Relaxed structures from a DFT study of an adlayer of EtCp on Rh(111)

They can include metastable forms and reference structures, such as a clean host or a free molecule. Learned potentials proposed many of the starting structures, and made any amorphous part.

A slab (C21H27Rh64), relaxed in rev-vdW-DF2 with the first 32 atoms held:
112
Lattice="10.7803 0 0 -5.3901 9.336 0 0 0 27.5" pbc="T T F"
Rh 0 1.556 6
Rh 2.695 1.556 6
Rh 5.39 1.556 6
Rh 8.085 1.556 6
Rh -1.347 3.89 6
Rh 1.347 3.89 6
Rh 4.043 3.89 6
Rh 6.738 3.89 6
Rh -2.695 6.224 6
Rh 0 6.224 6
Rh 2.695 6.224 6
Rh 5.39 6.224 6
Rh -4.043 8.558 6
Rh -1.348 8.558 6
Rh 1.348 8.558 6
Rh 4.043 8.558 6
Rh 1.347 0.778 8.2
Rh 4.043 0.778 8.2
Rh 6.738 0.778 8.2
Rh 9.433 0.778 8.2
Rh 0 3.112 8.2
Rh 2.695 3.112 8.2
Rh 5.39 3.112 8.2
Rh 8.085 3.112 8.2
Rh -1.347 5.446 8.2
Rh 1.347 5.446 8.2
Rh 4.043 5.446 8.2
Rh 6.738 5.446 8.2
Rh -2.695 7.78 8.2
Rh 0 7.78 8.2
Rh 2.695 7.78 8.2
Rh 5.39 7.78 8.2
Rh 0.004 0.006 10.375
Rh 2.695 -0.001 10.374
Rh 8.075 0.006 10.368
Rh -1.339 2.34 10.39
Rh 1.336 2.341 10.384
Rh 4.023 2.328 10.359
Rh 6.738 2.349 10.359
Rh -0.029 4.669 10.414
Rh 2.671 4.679 10.361
Rh 5.394 4.664 10.361
Rh 8.08 4.668 10.377
Rh -4.034 7.013 10.391
Rh -1.348 6.986 10.393
Rh 1.334 7 10.373
Rh 4.036 7 10.36
Rh -0.001 9.321 10.371
Rh 5.353 1.567 12.491
Rh 8.058 1.563 12.484
Rh 1.345 3.894 12.511
Rh 4.003 3.882 12.499
Rh 5.353 6.22 12.488
Rh -1.355 8.572 12.503
Rh 4.037 8.561 12.486
Rh 2.706 1.575 12.643
Rh -2.723 6.214 12.594
Rh 2.728 6.228 12.604
Rh -0.02 1.559 12.665
Rh -1.379 3.897 12.741
Rh 6.667 3.877 12.662
Rh 0.015 6.248 12.688
Rh -4.035 8.544 12.668
Rh 1.359 8.604 12.671
C 6.695 4.75 14.639
C -2.886 5.614 14.618
C 1.063 6.004 14.641
C 2.395 6.633 14.646
C 2.13 8.096 14.649
C -0.162 0.676 14.656
C 2.135 1.319 14.682
C 0.732 1.804 14.65
C 8.563 3.34 14.716
C 7.096 3.368 14.714
C -1.736 4.681 14.722
C 0.04 7.021 14.699
C 0.711 8.324 14.697
C -4.74 8.78 14.674
C -3.36 9.176 14.66
H 5.407 2.081 14.965
H 0.966 4.987 15.026
H 5.73 5.105 14.997
H 9.614 0.702 15.075
H 0.473 2.777 15.072
H 5.676 7.848 15.105
H -2.544 8.565 15.051
H 2.861 8.795 15.056
H 0.228 9.206 15.112
H 9.094 2.516 15.187
H -2.901 6.528 15.224
H -0.929 6.912 15.177
H -0.829 4.939 15.252
H 6.969 1.369 15.385
H 3.555 4.994 15.384
H 4.388 6.549 15.43
C 6.369 2.289 15.457
H 3.349 2.928 15.475
C 3.416 6.065 15.609
H 3.942 1.295 15.804
C 3.033 1.909 15.753
C 6.156 2.653 16.932
H 5.49 3.524 17.034
C 2.372 1.92 17.14
C 3.013 6.247 17.08
H 1.503 2.594 17.171
H 2.063 5.736 17.298
H 2.885 7.313 17.328
H 2.023 0.912 17.419
H 7.115 2.904 17.413
H 5.708 1.814 17.486
H 3.782 5.834 17.751
H 3.084 2.258 17.907

A slab (C21H27Rh64), relaxed in rev-vdW-DF2 with the first 32 atoms held:
112
Lattice="10.7803 0 0 -5.3901 9.336 0 0 0 27.5" pbc="T T F"
Rh 0 1.556 6
Rh 2.695 1.556 6
Rh 5.39 1.556 6
Rh 8.085 1.556 6
Rh -1.347 3.89 6
Rh 1.347 3.89 6
Rh 4.043 3.89 6
Rh 6.738 3.89 6
Rh -2.695 6.224 6
Rh 0 6.224 6
Rh 2.695 6.224 6
Rh 5.39 6.224 6
Rh -4.043 8.558 6
Rh -1.348 8.558 6
Rh 1.348 8.558 6
Rh 4.043 8.558 6
Rh 1.347 0.778 8.2
Rh 4.043 0.778 8.2
Rh 6.738 0.778 8.2
Rh 9.433 0.778 8.2
Rh 0 3.112 8.2
Rh 2.695 3.112 8.2
Rh 5.39 3.112 8.2
Rh 8.085 3.112 8.2
Rh -1.347 5.446 8.2
Rh 1.347 5.446 8.2
Rh 4.043 5.446 8.2
Rh 6.738 5.446 8.2
Rh -2.695 7.78 8.2
Rh 0 7.78 8.2
Rh 2.695 7.78 8.2
Rh 5.39 7.78 8.2
Rh 0 0.009 10.353
Rh 2.683 0.011 10.381
Rh 5.349 0.001 10.393
Rh 8.07 0.019 10.35
Rh -1.348 2.341 10.358
Rh 1.359 2.349 10.386
Rh 6.722 2.342 10.381
Rh 4.032 2.35 10.403
Rh -2.687 4.668 10.387
Rh 0.008 4.667 10.392
Rh 2.7 4.673 10.38
Rh 5.405 4.655 10.388
Rh -1.35 7.015 10.372
Rh 1.356 6.998 10.365
Rh 4.032 6.991 10.355
Rh 6.728 6.998 10.363
Rh 5.38 1.546 12.516
Rh -0.019 1.556 12.49
Rh -2.695 6.241 12.494
Rh 5.37 6.221 12.486
Rh -0.011 6.269 12.492
Rh 1.33 8.589 12.507
Rh 3.992 8.577 12.475
Rh 2.663 1.54 12.621
Rh 8.08 1.544 12.585
Rh -1.287 3.891 12.641
Rh 1.382 3.918 12.633
Rh -4.132 8.538 12.611
Rh 4.069 3.887 12.679
Rh 6.783 3.898 12.708
Rh 2.656 6.285 12.689
Rh -1.374 8.563 12.805
C 2.364 0.86 14.625
C 8.19 2.079 14.635
C -1.36 2.906 14.614
C -3.78 7.946 14.637
C -4.208 9.317 14.605
C 7.074 3.063 14.689
C 3.423 3.827 14.692
C -1.703 4.299 14.678
C 2.013 4.298 14.65
C 7.609 4.398 14.698
C 4.302 4.963 14.653
C 2.096 5.781 14.726
C 3.481 6.173 14.677
C -2.309 7.931 14.719
C -1.848 9.3 14.799
H 0.201 0.311 14.949
H 0.106 6.575 14.938
H -0.404 2.51 14.966
H 6.378 7.125 14.995
H 6.115 2.809 15.139
H 5.305 4.94 15.065
H -1.062 5.063 15.112
H 3.848 7.127 15.064
H 2.287 1.755 15.247
H 3.725 2.898 15.167
H 7.121 5.257 15.155
H -1.781 7.111 15.21
H 9.017 0.212 15.297
H 7.267 0.281 15.331
H 1.268 3.786 15.275
H 1.408 7.671 15.343
H 5.109 1.304 15.378
C 1.086 6.625 15.446
C 8.168 0.87 15.549
C 4.648 0.369 15.731
H 0.047 8.946 15.702
C 0.949 6.256 16.929
C 8.212 1.244 17.038
H 0.569 5.231 17.059
C 4.157 0.532 17.178
H 3.411 1.335 17.267
H 9.129 1.804 17.281
H 7.353 1.875 17.314
H 1.924 6.319 17.436
H 0.253 6.941 17.439
H -1.7 8.937 17.538
H 8.188 0.342 17.67
H 4.997 0.773 17.848

A slab (C21H27Rh64), relaxed in rev-vdW-DF2 with the first 32 atoms held:
112
Lattice="10.7803 0 0 -5.3901 9.336 0 0 0 27.5" pbc="T T F"
Rh 0 1.556 6
Rh 2.695 1.556 6
Rh 5.39 1.556 6
Rh 8.085 1.556 6
Rh -1.347 3.89 6
Rh 1.347 3.89 6
Rh 4.043 3.89 6
Rh 6.738 3.89 6
Rh -2.695 6.224 6
Rh 0 6.224 6
Rh 2.695 6.224 6
Rh 5.39 6.224 6
Rh -4.043 8.558 6
Rh -1.348 8.558 6
Rh 1.348 8.558 6
Rh 4.043 8.558 6
Rh 1.347 0.778 8.2
Rh 4.043 0.778 8.2
Rh 6.738 0.778 8.2
Rh 9.433 0.778 8.2
Rh 0 3.112 8.2
Rh 2.695 3.112 8.2
Rh 5.39 3.112 8.2
Rh 8.085 3.112 8.2
Rh -1.347 5.446 8.2
Rh 1.347 5.446 8.2
Rh 4.043 5.446 8.2
Rh 6.738 5.446 8.2
Rh -2.695 7.78 8.2
Rh 0 7.78 8.2
Rh 2.695 7.78 8.2
Rh 5.39 7.78 8.2
Rh 0.001 0.007 10.36
Rh 2.684 0.01 10.377
Rh 5.353 0.004 10.388
Rh 8.074 0.024 10.362
Rh 1.358 2.347 10.385
Rh 6.73 2.343 10.391
Rh 9.429 2.337 10.371
Rh 4.036 2.354 10.408
Rh -2.689 4.669 10.376
Rh 0.008 4.665 10.383
Rh 2.699 4.672 10.37
Rh 5.402 4.661 10.383
Rh -1.348 7.009 10.368
Rh 1.352 7.005 10.362
Rh 4.024 6.99 10.366
Rh 6.728 7.003 10.367
Rh -0.017 1.552 12.497
Rh 5.393 1.551 12.516
Rh -2.693 6.239 12.49
Rh 5.365 6.231 12.487
Rh -0.001 6.268 12.49
Rh 1.339 8.593 12.509
Rh 4.003 8.581 12.49
Rh 2.686 1.534 12.618
Rh -1.294 3.896 12.619
Rh 1.383 3.881 12.599
Rh -4.118 8.545 12.633
Rh 8.08 1.543 12.678
Rh 4.063 3.894 12.668
Rh 6.768 3.913 12.688
Rh 2.652 6.278 12.664
Rh -1.359 8.549 12.742
C 1.312 0.029 14.631
C 2.531 0.854 14.634
C -1.385 3.064 14.61
C 1.979 4.124 14.625
C -1.72 4.458 14.626
C 7.588 4.562 14.648
C 8.165 2.242 14.702
C 7.048 3.229 14.693
C 3.439 3.828 14.68
C 4.16 5.069 14.656
C 1.883 5.59 14.656
C 3.199 6.177 14.716
C -2.238 7.901 14.689
C -3.71 7.977 14.651
C -1.715 9.244 14.751
H 0.353 0.408 14.989
H -0.44 2.667 14.986
H -1.065 5.233 15.026
H 0.996 6.123 15.008
H 6.422 7.19 15.036
H 4.297 8.002 14.966
H 5.166 5.165 15.062
H 7.093 5.426 15.085
H -1.711 7.062 15.145
H 5.366 1.149 15.164
H 3.851 2.948 15.168
H 6.095 3.001 15.175
H 1.285 3.533 15.234
H 2.513 1.734 15.278
H 2.586 8.079 15.365
H 0.24 8.766 15.43
C 3.477 7.445 15.458
C 4.891 0.237 15.567
H 9.117 0.641 15.746
H 7.358 0.549 15.779
C 8.202 1.243 15.842
C 3.81 7.206 16.937
C 4.569 0.414 17.058
H 4.725 6.604 17.053
H 3.876 1.254 17.223
C 8.197 1.936 17.215
H 9.053 2.621 17.32
H 7.28 2.525 17.365
H 2.99 6.671 17.441
H 3.969 8.161 17.461
H -1.294 8.843 17.465
H 5.484 0.612 17.636
H 8.257 1.194 18.027

A slab (C28H36Rh64), relaxed in rev-vdW-DF2 with the first 32 atoms held:
128
Lattice="10.7803 0 0 -5.3901 9.336 0 0 0 27.5" pbc="T T F"
Rh 0 1.556 6
Rh 2.695 1.556 6
Rh 5.39 1.556 6
Rh 8.085 1.556 6
Rh -1.347 3.89 6
Rh 1.347 3.89 6
Rh 4.043 3.89 6
Rh 6.738 3.89 6
Rh -2.695 6.224 6
Rh 0 6.224 6
Rh 2.695 6.224 6
Rh 5.39 6.224 6
Rh -4.043 8.558 6
Rh -1.348 8.558 6
Rh 1.348 8.558 6
Rh 4.043 8.558 6
Rh 1.347 0.778 8.2
Rh 4.043 0.778 8.2
Rh 6.738 0.778 8.2
Rh 9.433 0.778 8.2
Rh 0 3.112 8.2
Rh 2.695 3.112 8.2
Rh 5.39 3.112 8.2
Rh 8.085 3.112 8.2
Rh -1.347 5.446 8.2
Rh 1.347 5.446 8.2
Rh 4.043 5.446 8.2
Rh 6.738 5.446 8.2
Rh -2.695 7.78 8.2
Rh 0 7.78 8.2
Rh 2.695 7.78 8.2
Rh 5.39 7.78 8.2
Rh 2.692 0.003 10.367
Rh 5.363 0.004 10.374
Rh 8.082 0.003 10.367
Rh 10.753 0.004 10.374
Rh -1.354 2.349 10.424
Rh 1.343 2.328 10.362
Rh 4.036 2.349 10.424
Rh 6.733 2.328 10.362
Rh -2.675 4.67 10.374
Rh -0.006 4.671 10.368
Rh 2.715 4.67 10.374
Rh 5.384 4.671 10.369
Rh -1.347 7.017 10.421
Rh 1.346 6.995 10.364
Rh 4.043 7.017 10.421
Rh 6.736 6.995 10.363
Rh -0.018 1.553 12.496
Rh 5.372 1.553 12.496
Rh 1.357 3.865 12.479
Rh 6.747 3.864 12.479
Rh -2.69 6.223 12.495
Rh 2.7 6.223 12.495
Rh -4.064 8.532 12.473
Rh 1.327 8.532 12.473
Rh 2.712 1.554 12.65
Rh 8.102 1.554 12.649
Rh -0.03 6.222 12.648
Rh 5.36 6.222 12.648
Rh -1.343 3.892 12.89
Rh 4.047 3.892 12.89
Rh -1.36 8.559 12.887
Rh 4.03 8.559 12.887
C 1.607 0.85 14.472
C 6.997 0.851 14.472
C 1.114 4.054 14.499
C 6.502 4.052 14.5
C 1.08 5.515 14.472
C 6.47 5.513 14.471
C -3.82 8.724 14.494
C 1.571 8.725 14.494
C 2.951 1.286 14.738
C 8.341 1.286 14.738
H 0.732 1.454 14.696
H 6.123 1.454 14.696
C -0.265 5.953 14.735
C 5.126 5.954 14.736
H -3.435 6.116 14.695
H 1.954 6.118 14.697
C -2.444 8.288 14.749
C 2.946 8.288 14.749
C -0.262 3.62 14.754
C 5.126 3.62 14.755
C 3.768 0.093 15.037
C 9.158 0.093 15.037
H 1.937 3.525 14.963
H 7.325 3.523 14.963
C -1.083 4.762 15.037
C 4.307 4.763 15.038
H -4.642 8.197 14.96
H 0.749 8.197 14.961
H 3.162 2.227 15.235
H 8.553 2.227 15.234
H -0.474 6.894 15.231
H 4.918 6.895 15.232
H -0.449 2.679 15.266
H 4.938 2.679 15.267
H -2.259 7.346 15.26
H 3.132 7.346 15.259
C 4.561 0.098 16.335
C 9.951 0.099 16.335
C -1.876 4.77 16.336
C 3.514 4.776 16.337
H -0.058 0.884 16.374
H 5.335 0.88 16.373
H -2.645 5.557 16.375
H 2.752 5.569 16.377
H 2.977 3.827 16.489
H 8.376 3.817 16.488
H -0.305 8.478 16.487
H 5.088 8.481 16.487
C 3.602 0.298 17.523
C 8.99 0.294 17.523
H 3.087 1.269 17.468
H 8.47 1.262 17.467
H -0.146 4.176 17.542
H 5.235 4.162 17.545
C -0.913 4.966 17.523
C 4.478 4.962 17.524
H -0.393 5.934 17.466
H 5.011 5.923 17.465
H -2.56 8.847 17.542
H 2.833 8.84 17.542
H 4.156 0.26 18.474
H 9.544 0.26 18.474
H -1.466 4.932 18.474
H 3.925 4.937 18.475

A slab (C28H36Rh64), relaxed in rev-vdW-DF2 with the first 32 atoms held:
128
Lattice="10.7803 0 0 -5.3901 9.336 0 0 0 27.5" pbc="T T F"
Rh 0 1.556 6
Rh 2.695 1.556 6
Rh 5.39 1.556 6
Rh 8.085 1.556 6
Rh -1.347 3.89 6
Rh 1.347 3.89 6
Rh 4.043 3.89 6
Rh 6.738 3.89 6
Rh -2.695 6.224 6
Rh 0 6.224 6
Rh 2.695 6.224 6
Rh 5.39 6.224 6
Rh -4.043 8.558 6
Rh -1.348 8.558 6
Rh 1.348 8.558 6
Rh 4.043 8.558 6
Rh 1.347 0.778 8.2
Rh 4.043 0.778 8.2
Rh 6.738 0.778 8.2
Rh 9.433 0.778 8.2
Rh 0 3.112 8.2
Rh 2.695 3.112 8.2
Rh 5.39 3.112 8.2
Rh 8.085 3.112 8.2
Rh -1.347 5.446 8.2
Rh 1.347 5.446 8.2
Rh 4.043 5.446 8.2
Rh 6.738 5.446 8.2
Rh -2.695 7.78 8.2
Rh 0 7.78 8.2
Rh 2.695 7.78 8.2
Rh 5.39 7.78 8.2
Rh 2.695 4.676 10.348
Rh 8.086 0.006 10.372
Rh 10.757 0.004 10.378
Rh 1.337 2.321 10.361
Rh 4.038 2.319 10.373
Rh 6.74 2.334 10.376
Rh -1.352 2.35 10.418
Rh -2.678 4.665 10.391
Rh -0.015 4.672 10.368
Rh 5.39 4.679 10.377
Rh -1.354 7.009 10.428
Rh 1.342 7.007 10.361
Rh 4.046 7.026 10.441
Rh 6.733 6.994 10.369
Rh -2.7 9.326 10.364
Rh -0.019 9.326 10.37
Rh -0.02 1.562 12.497
Rh 5.367 1.566 12.489
Rh 1.363 3.867 12.482
Rh 4.025 3.881 12.515
Rh 6.696 3.864 12.541
Rh -2.698 6.23 12.503
Rh 2.699 6.216 12.502
Rh -4.061 8.544 12.489
Rh 1.338 8.544 12.481
Rh 2.713 1.548 12.637
Rh 8.1 1.576 12.646
Rh -0.023 6.233 12.629
Rh 5.328 6.212 12.73
Rh -1.321 3.912 12.926
Rh -1.347 8.56 12.882
Rh 4.037 8.571 12.888
C 7.018 0.909 14.471
C 1.729 0.968 14.492
C 1.216 4.097 14.52
C 1.165 5.555 14.461
C 6.501 5.56 14.461
H -3.343 6.125 14.547
C -3.764 8.841 14.5
C 1.61 8.779 14.497
C 6.501 4.108 14.635
C 3.098 1.342 14.728
C 8.357 1.357 14.742
H 6.133 1.515 14.672
H 0.884 1.601 14.733
C -0.189 5.989 14.713
H 2.038 6.168 14.686
C -0.165 3.656 14.771
C -2.409 8.344 14.757
C 2.991 8.36 14.767
H 7.425 3.594 14.872
C 3.854 0.111 15.035
H 2.058 3.603 15.004
C -1.001 4.796 15.028
C 5.248 6.056 14.975
H 0.798 8.245 14.975
H -4.598 8.361 14.994
C 9.184 0.178 15.052
H 3.4 2.3 15.142
H 8.571 2.304 15.227
H -0.412 6.934 15.195
H -0.363 2.719 15.286
H 5.096 7.075 15.303
H -2.263 7.396 15.27
H 3.192 7.422 15.278
C 5.308 3.8 15.396
C 4.587 4.947 15.653
H 5.109 2.836 15.859
C 4.64 0.074 16.339
C 9.989 0.215 16.341
C -1.808 4.826 16.318
H -2.577 5.614 16.329
H 5.475 0.788 16.375
H -0.023 1.003 16.356
H 8.437 3.879 16.48
H 2.72 5.721 16.469
H -0.313 8.414 16.506
H 5.131 8.604 16.511
C 3.57 5.08 16.751
H 3.142 4.088 16.977
H 3.256 1.373 17.448
H -0.333 6.003 17.447
C 3.687 0.362 17.515
C 9.037 0.432 17.533
H 8.521 1.402 17.466
C -0.861 5.039 17.514
H -2.538 8.98 17.529
H -0.098 4.245 17.559
H 2.877 8.981 17.569
H 4.63 6.654 17.846
C 4.209 5.653 18.028
H 5.027 5.005 18.378
H 4.226 0.284 18.471
H 9.598 0.409 18.479
H -1.427 5.027 18.457
H 3.464 5.741 18.834

A slab (C28H36Rh64), relaxed in rev-vdW-DF2 with the first 32 atoms held:
128
Lattice="10.7803 0 0 -5.3901 9.336 0 0 0 27.5" pbc="T T F"
Rh 0 1.556 6
Rh 2.695 1.556 6
Rh 5.39 1.556 6
Rh 8.085 1.556 6
Rh -1.347 3.89 6
Rh 1.347 3.89 6
Rh 4.043 3.89 6
Rh 6.738 3.89 6
Rh -2.695 6.224 6
Rh 0 6.224 6
Rh 2.695 6.224 6
Rh 5.39 6.224 6
Rh -4.043 8.558 6
Rh -1.348 8.558 6
Rh 1.348 8.558 6
Rh 4.043 8.558 6
Rh 1.347 0.778 8.2
Rh 4.043 0.778 8.2
Rh 6.738 0.778 8.2
Rh 9.433 0.778 8.2
Rh 0 3.112 8.2
Rh 2.695 3.112 8.2
Rh 5.39 3.112 8.2
Rh 8.085 3.112 8.2
Rh -1.347 5.446 8.2
Rh 1.347 5.446 8.2
Rh 4.043 5.446 8.2
Rh 6.738 5.446 8.2
Rh -2.695 7.78 8.2
Rh 0 7.78 8.2
Rh 2.695 7.78 8.2
Rh 5.39 7.78 8.2
Rh 0.011 0.009 10.367
Rh 8.069 0.011 10.361
Rh 1.328 2.344 10.381
Rh 4.031 2.33 10.377
Rh 6.729 2.329 10.369
Rh 9.412 2.318 10.449
Rh -2.694 4.665 10.366
Rh -0.002 4.665 10.365
Rh 2.706 4.686 10.389
Rh 5.387 4.694 10.369
Rh -1.351 7.001 10.371
Rh 1.352 7.011 10.37
Rh 4.048 7.006 10.363
Rh 6.733 6.986 10.409
Rh -2.692 9.308 10.372
Rh -0.017 9.333 10.414
Rh 2.703 1.527 12.521
Rh -1.33 3.892 12.508
Rh 4.044 3.908 12.482
Rh 6.763 3.916 12.48
Rh 0.028 6.227 12.508
Rh -4.045 8.551 12.488
Rh 1.337 8.58 12.493
Rh 4.045 8.603 12.453
Rh 5.375 1.542 12.618
Rh 1.36 3.909 12.594
Rh -2.7 6.227 12.65
Rh 2.717 6.217 12.663
Rh 0.005 1.584 12.754
Rh 8.078 1.567 12.813
Rh -1.365 8.543 12.83
Rh 5.391 6.244 12.871
H 2.376 1.208 14.337
C 1.475 1.923 14.369
C 5.478 2.966 14.442
C 6.803 3.581 14.496
C 2.737 7.448 14.491
C 3.901 8.327 14.468
C -1.503 5.667 14.572
C -0.238 6.391 14.555
C 5.605 1.559 14.724
C 1.733 3.331 14.692
H 4.567 3.518 14.676
H 2.77 3.66 14.71
C -2.576 6.618 14.723
C 5.073 7.476 14.675
C -0.571 7.813 14.706
C 7.754 2.484 14.752
C 3.177 6.11 14.752
H 1.751 7.808 14.751
H -1.559 4.618 14.869
C -1.986 7.965 14.906
H 3.839 9.33 14.875
H 6.955 4.539 14.979
H 0.644 5.972 15.028
C 4.639 6.135 14.991
C 7.007 1.301 15.07
H 5.998 7.888 15.072
H 4.793 1.005 15.181
C 0.386 1.502 15.212
H 8.729 2.674 15.197
H -3.515 6.37 15.205
H 0.126 8.508 15.161
H 2.56 5.396 15.284
H 0.113 0.471 15.388
C 0.892 3.648 15.818
H 3.301 0.494 16.037
H -3.591 8.94 16.004
C 0.107 2.56 16.149
C -2.503 8.81 16.052
C 7.322 0.523 16.333
C 5.086 5.492 16.299
H 1.616 8.807 16.313
H 4.736 4.451 16.381
H 0.922 4.565 16.407
H 6.179 5.461 16.41
H 8.403 0.508 16.515
H 9.004 2.434 17.22
C -0.694 2.467 17.418
H 3.421 6.345 17.45
C -2.149 8.153 17.397
H 5.529 1.108 17.458
C 6.623 1.197 17.532
C 4.52 6.292 17.486
H -2.59 7.147 17.475
H 4.905 7.324 17.484
H -1.059 8.048 17.513
H 6.865 2.269 17.588
H 10.296 0.311 17.744
H -0.525 3.393 17.992
H -2.528 8.757 18.236
C -0.304 1.258 18.277
H 4.808 5.823 18.439
H 6.941 0.72 18.472
H 0.765 1.292 18.537
H 9.893 1.23 19.21

A slab (C28H36Rh64), relaxed in rev-vdW-DF2 with the first 32 atoms held:
128
Lattice="10.7803 0 0 -5.3901 9.336 0 0 0 27.5" pbc="T T F"
Rh 0 1.556 6
Rh 2.695 1.556 6
Rh 5.39 1.556 6
Rh 8.085 1.556 6
Rh -1.347 3.89 6
Rh 1.347 3.89 6
Rh 4.043 3.89 6
Rh 6.738 3.89 6
Rh -2.695 6.224 6
Rh 0 6.224 6
Rh 2.695 6.224 6
Rh 5.39 6.224 6
Rh -4.043 8.558 6
Rh -1.348 8.558 6
Rh 1.348 8.558 6
Rh 4.043 8.558 6
Rh 1.347 0.778 8.2
Rh 4.043 0.778 8.2
Rh 6.738 0.778 8.2
Rh 9.433 0.778 8.2
Rh 0 3.112 8.2
Rh 2.695 3.112 8.2
Rh 5.39 3.112 8.2
Rh 8.085 3.112 8.2
Rh -1.347 5.446 8.2
Rh 1.347 5.446 8.2
Rh 4.043 5.446 8.2
Rh 6.738 5.446 8.2
Rh -2.695 7.78 8.2
Rh 0 7.78 8.2
Rh 2.695 7.78 8.2
Rh 5.39 7.78 8.2
Rh 0.012 0.01 10.367
Rh 8.07 0.012 10.362
Rh 1.328 2.344 10.38
Rh 4.031 2.33 10.377
Rh 6.729 2.33 10.368
Rh 9.413 2.318 10.45
Rh -2.693 4.665 10.367
Rh -0.003 4.665 10.365
Rh 2.707 4.686 10.388
Rh 5.387 4.694 10.369
Rh -1.351 7.001 10.371
Rh 1.352 7.011 10.37
Rh 4.049 7.006 10.363
Rh 6.733 6.986 10.41
Rh -2.691 9.308 10.371
Rh -0.017 9.333 10.413
Rh 2.705 1.528 12.52
Rh -1.33 3.892 12.508
Rh 4.044 3.909 12.482
Rh 6.763 3.917 12.48
Rh 0.029 6.227 12.508
Rh -4.044 8.552 12.488
Rh 1.338 8.58 12.492
Rh 4.046 8.604 12.453
Rh 5.376 1.543 12.614
Rh 1.361 3.91 12.594
Rh -2.698 6.228 12.653
Rh 2.718 6.217 12.663
Rh 0.006 1.585 12.757
Rh 8.078 1.567 12.819
Rh -1.364 8.545 12.829
Rh 5.393 6.245 12.871
H 2.38 1.211 14.336
C 1.478 1.925 14.367
C 5.484 2.973 14.443
C 6.807 3.59 14.498
C 2.741 7.449 14.491
C 3.905 8.328 14.468
C -1.501 5.673 14.575
C -0.235 6.396 14.555
C 5.614 1.565 14.717
C 7.761 2.496 14.75
C 1.735 3.333 14.69
H 4.571 3.523 14.677
H 2.773 3.662 14.71
C -2.572 6.624 14.725
C 5.077 7.476 14.675
C -0.566 7.818 14.706
H 1.755 7.809 14.75
C 3.18 6.111 14.753
H -1.556 4.624 14.872
C -1.981 7.971 14.906
H 3.843 9.329 14.876
H 6.958 4.55 14.976
H 0.648 5.977 15.029
C 4.642 6.136 14.992
C 7.018 1.307 15.059
H 6.001 7.889 15.072
H 4.804 1.009 15.178
C 0.388 1.504 15.208
H 8.736 2.685 15.196
H -3.51 6.378 15.21
H 0.132 8.513 15.159
H 2.562 5.397 15.285
H 0.115 0.473 15.386
C 0.894 3.65 15.816
H 3.306 0.505 16.031
C -2.497 8.82 16.05
H -3.585 8.949 16.003
C 0.109 2.562 16.146
C 7.333 0.53 16.324
C 5.086 5.493 16.301
H 1.634 8.812 16.303
H 4.727 4.455 16.386
H 0.924 4.567 16.406
H 6.179 5.452 16.41
H 8.414 0.522 16.508
H 9.01 2.433 17.225
H 5.536 1.105 17.449
C -0.688 2.466 17.418
H 3.433 6.37 17.45
C -2.141 8.168 17.397
C 6.63 1.2 17.521
C 4.531 6.301 17.488
H -2.584 7.163 17.48
H 4.932 7.327 17.486
H -1.051 8.063 17.511
H 6.865 2.274 17.577
H 10.301 0.308 17.738
H -0.516 3.391 17.993
H -2.518 8.776 18.234
C -0.294 1.254 18.272
H 4.811 5.827 18.441
H 6.95 0.726 18.462
H 0.777 1.286 18.525
H 9.91 1.225 19.209
